Relaxed structures from a DFT study of the Σ33 (225)[1-10] symmetric tilt grain boundary in bcc Mo

They can include metastable forms and reference structures, such as a clean host or a free molecule. Learned potentials proposed many of the starting structures, and made any amorphous part.

One form of the boundary (Mo94), relaxed in r2SCAN:
94
Lattice="4.4559 0 0 -2.2279 12.7985 0 0 0 26.2486" pbc="T T T"
Mo 3.342 5.066 0.041
Mo 3.342 2.36 0.295
Mo 1.114 12.39 0.658
Mo 1.114 9.683 1.033
Mo 1.114 7.011 1.238
Mo 1.114 4.318 1.394
Mo 1.114 1.574 1.644
Mo -1.114 11.605 2.046
Mo -1.114 8.95 2.422
Mo 3.342 6.258 2.587
Mo 3.342 3.55 2.71
Mo 3.342 0.76 2.992
Mo 1.114 10.839 3.626
Mo 1.114 8.183 3.825
Mo 1.114 5.459 3.91
Mo 1.114 2.733 4.02
Mo -1.114 12.709 4.313
Mo -1.114 10.116 5.037
Mo -1.114 7.378 5.133
Mo 3.342 1.898 5.243
Mo 3.342 4.641 5.185
Mo 1.114 1.002 6.517
Mo 1.114 3.766 6.518
Mo 1.114 6.495 6.521
Mo 1.114 9.297 6.529
Mo 1.114 11.93 6.584
Mo 3.342 1.9 7.791
Mo 3.342 4.635 7.857
Mo -1.114 7.363 7.91
Mo -1.114 10.098 8.02
Mo -1.114 12.7 8.722
Mo 1.114 2.724 9.019
Mo 1.114 5.445 9.134
Mo 1.114 8.164 9.223
Mo 1.114 10.821 9.429
Mo 3.342 0.745 10.038
Mo 3.342 3.534 10.334
Mo 3.342 6.241 10.459
Mo -1.114 8.93 10.626
Mo -1.114 11.588 10.991
Mo 1.114 1.558 11.393
Mo 1.114 4.301 11.65
Mo 1.114 6.993 11.808
Mo 1.114 9.666 12.011
Mo 1.114 12.374 12.378
Mo 3.342 2.344 12.744
Mo 3.342 5.048 13.004
Mo -1.114 7.733 13.165
Mo -1.114 10.438 13.42
Mo 1.114 0.408 13.783
Mo 1.114 3.116 14.157
Mo 1.114 5.787 14.363
Mo 1.114 8.481 14.519
Mo 1.114 11.224 14.768
Mo 3.342 1.194 15.171
Mo 3.342 3.849 15.546
Mo -1.114 6.54 15.712
Mo -1.114 9.248 15.834
Mo -1.114 12.039 16.116
Mo 1.114 1.96 16.75
Mo 1.114 4.615 16.949
Mo 1.114 7.34 17.035
Mo 1.114 10.066 17.145
Mo 3.342 0.089 17.437
Mo 3.342 2.682 18.161
Mo 3.342 5.421 18.258
Mo -1.114 8.158 18.31
Mo -1.114 10.901 18.368
Mo 1.114 6.303 19.646
Mo 1.114 9.033 19.642
Mo 1.114 11.797 19.641
Mo 1.114 0.869 19.708
Mo 1.114 3.502 19.653
Mo -1.114 10.898 20.915
Mo 3.342 5.436 21.035
Mo -1.114 8.163 20.981
Mo 3.342 2.7 21.144
Mo 3.342 0.099 21.847
Mo 1.114 10.074 22.143
Mo 1.114 4.635 22.347
Mo 1.114 7.354 22.259
Mo 1.114 1.977 22.553
Mo -1.114 12.054 23.162
Mo -1.114 9.264 23.458
Mo -1.114 6.558 23.583
Mo 3.342 3.869 23.75
Mo 3.342 1.211 24.115
Mo 1.114 11.24 24.517
Mo 1.114 8.497 24.774
Mo 1.114 5.806 24.932
Mo 1.114 3.132 25.135
Mo 1.114 0.424 25.502
Mo -1.114 10.455 25.868
Mo -1.114 7.751 26.128

One form of the boundary (Mo190), relaxed in r2SCAN:
190
Lattice="8.9117 0 0 -2.2279 12.7985 0 0 0 26.5379" pbc="T T T"
Mo 2.226 8.306 0.041
Mo 6.685 8.307 0.052
Mo 2.225 5.535 0.398
Mo 6.687 5.526 0.413
Mo 2.229 2.785 0.719
Mo 6.683 2.792 0.741
Mo 2.226 0.126 0.938
Mo 6.686 0.124 0.939
Mo 0.001 10.249 1.118
Mo 4.454 10.254 1.13
Mo -0.004 7.511 1.416
Mo 4.459 7.503 1.42
Mo -0.008 4.724 1.788
Mo 4.465 4.725 1.794
Mo -0.014 2.046 2.129
Mo 4.469 2.043 2.127
Mo 2.224 12.187 2.312
Mo 6.686 12.179 2.317
Mo 2.226 9.481 2.473
Mo 6.684 9.486 2.484
Mo 2.224 6.713 2.754
Mo 6.687 6.697 2.791
Mo 2.228 3.935 3.154
Mo 6.684 3.97 3.294
Mo 2.224 1.318 3.526
Mo 6.686 1.314 3.52
Mo -0.001 11.421 3.651
Mo 4.456 11.427 3.653
Mo -0.007 8.707 3.789
Mo 4.462 8.703 3.791
Mo -0.021 5.891 4.104
Mo 4.477 5.89 4.108
Mo -0.039 3.212 4.747
Mo 4.493 3.212 4.743
Mo -0.006 0.532 4.903
Mo 4.46 0.536 4.898
Mo 2.227 10.613 4.965
Mo 6.684 10.604 4.983
Mo 2.225 7.88 5.074
Mo 6.685 7.861 5.1
Mo 2.228 5.051 5.396
Mo 2.224 2.469 6.122
Mo 6.683 5.133 6.055
Mo 6.684 2.486 6.158
Mo 0.004 9.792 6.234
Mo 4.45 9.795 6.232
Mo -0.002 12.525 6.192
Mo 4.456 12.514 6.192
Mo -0.014 7.029 6.297
Mo 4.467 7.033 6.299
Mo 2.226 6.172 7.524
Mo 2.226 8.866 7.542
Mo 0.002 1.5 7.597
Mo 4.452 1.506 7.599
Mo 6.686 8.695 7.555
Mo 2.23 11.549 7.564
Mo 6.68 11.502 7.569
Mo -0.064 4.235 7.78
Mo 4.52 4.241 7.78
Mo -0.065 6.829 8.757
Mo 4.519 6.829 8.755
Mo -0.012 9.59 8.878
Mo 4.466 9.585 8.877
Mo -0.006 12.304 8.936
Mo 4.46 12.3 8.934
Mo 2.224 2.226 9.041
Mo 6.686 2.214 9.04
Mo 6.683 4.847 9.262
Mo 2.227 4.835 9.643
Mo 6.685 7.64 9.979
Mo 2.226 7.681 10.002
Mo 2.227 10.396 10.162
Mo 6.683 10.396 10.152
Mo 0 0.291 10.267
Mo 4.454 0.296 10.267
Mo -0.024 2.958 10.446
Mo 4.479 2.96 10.449
Mo 4.466 5.656 10.948
Mo -0.01 5.656 10.953
Mo -0.005 8.472 11.315
Mo 4.461 8.467 11.312
Mo 0.001 11.177 11.493
Mo 4.455 11.182 11.489
Mo 2.225 1.064 11.635
Mo 6.685 1.059 11.638
Mo 2.229 3.704 11.935
Mo 6.683 3.72 11.883
Mo 2.224 6.476 12.316
Mo 6.688 6.451 12.297
Mo 2.226 9.239 12.643
Mo 6.685 9.239 12.63
Mo 2.225 11.942 12.837
Mo 6.686 11.935 12.838
Mo -0.006 1.8 13.024
Mo 4.461 1.798 13.024
Mo -0.001 4.491 13.321
Mo 4.458 4.492 13.31
Mo -0.003 7.273 13.682
Mo 4.459 7.264 13.667
Mo 0.001 10.007 14.01
Mo 4.454 10.014 13.988
Mo -0.003 12.674 14.208
Mo 4.458 12.672 14.207
Mo 2.23 2.545 14.399
Mo 6.683 2.549 14.387
Mo 2.225 5.296 14.689
Mo 6.688 5.287 14.685
Mo 2.219 8.073 15.063
Mo 6.692 8.074 15.057
Mo 2.214 10.756 15.396
Mo 6.698 10.753 15.398
Mo -0.002 0.62 15.586
Mo 4.46 0.612 15.581
Mo 4.458 3.317 15.742
Mo 0 3.312 15.753
Mo 4.46 6.085 16.023
Mo -0.003 6.102 16.06
Mo 4.455 8.864 16.423
Mo 0 8.828 16.563
Mo -0.003 11.485 16.789
Mo 4.46 11.48 16.795
Mo 2.228 1.372 16.922
Mo 6.685 1.377 16.92
Mo 2.222 4.096 17.06
Mo 6.691 4.091 17.058
Mo 2.207 6.908 17.377
Mo 6.705 6.908 17.373
Mo 2.191 9.586 18.012
Mo 6.722 9.586 18.016
Mo 4.457 2.185 18.234
Mo 2.224 12.263 18.167
Mo 6.69 12.267 18.172
Mo 0 2.194 18.252
Mo 4.458 4.919 18.343
Mo -0.001 4.938 18.369
Mo 4.456 7.748 18.665
Mo 0.001 7.665 19.324
Mo 0 10.313 19.427
Mo 4.46 10.329 19.391
Mo 2.228 0.285 19.461
Mo 6.686 0.273 19.461
Mo 2.234 3.003 19.501
Mo 6.68 3.006 19.503
Mo 2.217 5.766 19.567
Mo 6.698 5.769 19.566
Mo 4.454 1.25 20.833
Mo 0.004 1.297 20.838
Mo 4.458 3.932 20.811
Mo -0.002 4.103 20.824
Mo 4.458 6.626 20.793
Mo 2.232 11.293 20.868
Mo 6.682 11.298 20.866
Mo 2.164 8.557 21.049
Mo 6.748 8.564 21.049
Mo 2.165 5.97 22.024
Mo 6.749 5.97 22.026
Mo 2.218 3.214 22.146
Mo 6.696 3.208 22.147
Mo 2.223 0.499 22.203
Mo 6.69 0.494 22.205
Mo -0.002 10.584 22.309
Mo 4.46 10.573 22.31
Mo 0 7.952 22.531
Mo 4.457 7.964 22.912
Mo -0.001 5.158 23.248
Mo 4.458 5.118 23.271
Mo 0.001 2.403 23.421
Mo 4.456 2.402 23.431
Mo 2.23 12.503 23.536
Mo 6.683 12.508 23.536
Mo 2.205 9.839 23.718
Mo 6.708 9.84 23.715
Mo 2.218 7.142 24.217
Mo 6.694 7.143 24.222
Mo 2.223 4.331 24.581
Mo 6.689 4.327 24.584
Mo 2.229 1.616 24.758
Mo 6.683 1.621 24.762
Mo -0.001 11.739 24.907
Mo 4.459 11.734 24.904
Mo 0 9.078 25.152
Mo 4.455 9.095 25.204
Mo -0.005 6.347 25.566
Mo 4.46 6.322 25.585
Mo -0.001 3.559 25.899
Mo 4.458 3.559 25.912
Mo -0.002 0.863 26.107
Mo 4.458 0.857 26.106
Mo 2.222 11 26.293
Mo 6.69 10.998 26.293

The cleaved cell (Mo94), relaxed in r2SCAN:
94
Lattice="4.4559 0 0 -2.2279 12.7985 0 0 0 39.2486" pbc="T T F"
Mo 1.115 1.199 6.974
Mo 1.115 3.736 7.218
Mo 1.115 6.473 7.477
Mo 1.115 9.206 7.75
Mo 1.115 11.924 7.984
Mo 3.343 1.875 8.126
Mo 3.343 4.561 8.38
Mo -1.113 7.288 8.647
Mo -1.113 10.011 8.914
Mo -1.113 12.76 9.171
Mo 1.115 2.721 9.534
Mo 1.115 5.425 9.758
Mo 1.115 8.141 10.014
Mo 1.115 10.862 10.298
Mo 3.343 0.771 10.618
Mo 3.343 3.471 10.88
Mo 3.343 6.17 11.119
Mo -1.113 8.886 11.374
Mo -1.113 11.607 11.673
Mo 1.115 1.524 11.989
Mo 1.115 4.232 12.288
Mo 1.115 6.92 12.52
Mo 1.115 9.648 12.757
Mo 1.115 12.385 13.059
Mo 3.343 2.314 13.385
Mo 3.343 4.979 13.64
Mo -1.113 7.675 13.855
Mo -1.113 10.423 14.101
Mo 1.115 0.388 14.417
Mo 1.115 3.081 14.776
Mo 1.115 5.748 15.02
Mo 1.115 8.455 15.201
Mo 1.115 11.217 15.45
Mo 3.343 1.186 15.827
Mo 3.343 3.82 16.193
Mo -1.113 6.503 16.362
Mo -1.113 9.219 16.51
Mo -1.113 12.022 16.775
Mo 1.115 1.943 17.402
Mo 1.115 4.574 17.599
Mo 1.115 7.302 17.703
Mo 1.115 10.044 17.816
Mo 3.343 0.083 18.103
Mo 3.343 2.657 18.862
Mo 3.343 5.385 18.933
Mo -1.113 8.125 18.969
Mo -1.113 10.886 19.032
Mo 1.115 3.503 20.341
Mo 1.115 6.296 20.305
Mo 1.115 9.034 20.303
Mo 1.115 11.797 20.29
Mo 1.115 0.867 20.534
Mo -1.113 8.185 21.637
Mo -1.113 10.927 21.567
Mo 3.343 5.466 21.711
Mo 3.343 2.746 21.838
Mo 3.343 0.142 22.491
Mo 1.115 10.106 22.798
Mo 1.115 7.385 22.937
Mo 1.115 4.677 23.046
Mo 1.115 2.03 23.275
Mo -1.113 12.115 23.803
Mo -1.113 9.314 24.112
Mo -1.113 6.594 24.258
Mo 3.343 3.909 24.457
Mo 3.343 1.258 24.793
Mo 1.115 11.294 25.164
Mo 1.115 8.53 25.423
Mo 1.115 5.819 25.612
Mo 1.115 3.158 25.833
Mo 1.115 0.468 26.173
Mo -1.113 10.525 26.49
Mo -1.113 7.768 26.746
Mo 3.343 5.077 26.958
Mo 3.343 2.389 27.249
Mo 1.115 12.474 27.573
Mo 1.115 9.745 27.884
Mo 1.115 7.02 28.138
Mo 1.115 4.324 28.372
Mo 1.115 1.634 28.623
Mo -1.113 11.728 28.948
Mo -1.113 9 29.237
Mo 3.343 6.279 29.498
Mo 3.343 3.577 29.714
Mo 3.343 0.822 30.073
Mo 1.115 10.868 30.336
Mo 1.115 8.141 30.611
Mo 1.115 5.415 30.872
Mo 1.115 2.733 31.122
Mo -1.113 12.777 31.257
Mo -1.113 10.064 31.496
Mo -1.113 7.325 31.778
Mo 3.343 4.59 32.036
Mo 3.343 2.059 32.274

The cleaved cell (Mo94), relaxed in r2SCAN:
94
Lattice="4.4559 0 0 -2.2279 12.7985 0 0 0 39.2486" pbc="T T F"
Mo 3.343 3.017 6.713
Mo 3.343 5.713 7.006
Mo 1.115 1.419 7.594
Mo 1.115 3.855 7.838
Mo 1.115 6.544 8.173
Mo 1.115 9.255 8.502
Mo 1.115 12.002 8.77
Mo 3.343 1.92 8.912
Mo 3.343 4.667 9.208
Mo -1.113 7.426 9.375
Mo -1.113 10.067 9.7
Mo -1.113 12.781 9.975
Mo 1.115 2.728 10.326
Mo 1.115 5.458 10.556
Mo 1.115 8.186 10.786
Mo 1.115 10.907 11.066
Mo 3.343 0.798 11.429
Mo 3.343 3.492 11.682
Mo 3.343 6.223 11.927
Mo -1.113 8.932 12.163
Mo -1.113 11.64 12.447
Mo 1.115 1.556 12.764
Mo 1.115 4.277 13.064
Mo 1.115 6.972 13.29
Mo 1.115 9.695 13.539
Mo 1.115 12.439 13.84
Mo 3.343 2.363 14.159
Mo 3.343 5.036 14.42
Mo -1.113 7.729 14.646
Mo -1.113 10.481 14.898
Mo 1.115 0.435 15.216
Mo 1.115 3.121 15.543
Mo 1.115 5.796 15.789
Mo 1.115 8.504 15.984
Mo 1.115 11.265 16.259
Mo 3.343 1.227 16.635
Mo 3.343 3.879 16.955
Mo -1.113 6.549 17.138
Mo -1.113 9.27 17.295
Mo -1.113 12.07 17.606
Mo 1.115 1.992 18.129
Mo 1.115 4.63 18.358
Mo 1.115 7.341 18.476
Mo 1.115 10.066 18.608
Mo 3.343 0.101 18.935
Mo 3.343 2.708 19.569
Mo 3.343 5.424 19.708
Mo -1.113 8.136 19.754
Mo -1.113 10.872 19.842
Mo 1.115 0.826 20.805
Mo 1.115 3.469 21.054
Mo 1.115 6.26 21.088
Mo 1.115 8.986 21.104
Mo 1.115 11.737 21.122
Mo -1.113 8.108 22.431
Mo -1.113 10.878 22.385
Mo 3.343 5.359 22.495
Mo 3.343 2.635 22.557
Mo 3.343 0.055 23.312
Mo 1.115 10.021 23.597
Mo 1.115 7.281 23.713
Mo 1.115 4.557 23.808
Mo 1.115 1.921 23.997
Mo -1.113 12.008 24.63
Mo -1.113 9.191 24.9
Mo -1.113 6.473 25.052
Mo 3.343 3.781 25.229
Mo 3.343 1.146 25.584
Mo 1.115 11.176 25.961
Mo 1.115 8.42 26.198
Mo 1.115 5.704 26.374
Mo 1.115 3.057 26.611
Mo 1.115 0.375 26.96
Mo -1.113 10.413 27.27
Mo -1.113 7.646 27.546
Mo 3.343 4.963 27.775
Mo 3.343 2.3 28.057
Mo 1.115 12.376 28.38
Mo 1.115 9.633 28.665
Mo 1.115 6.92 28.897
Mo 1.115 4.238 29.156
Mo 1.115 1.546 29.428
Mo -1.113 11.625 29.738
Mo -1.113 8.893 29.991
Mo 3.343 6.125 30.337
Mo 3.343 3.397 30.541
Mo 3.343 0.688 30.82
Mo 1.115 10.74 31.124
Mo 1.115 8.041 31.395
Mo 1.115 5.274 31.504
Mo 1.115 2.605 31.716
Mo -1.113 12.683 31.994
Mo -1.113 9.918 32.288
Mo -1.113 7.37 32.535
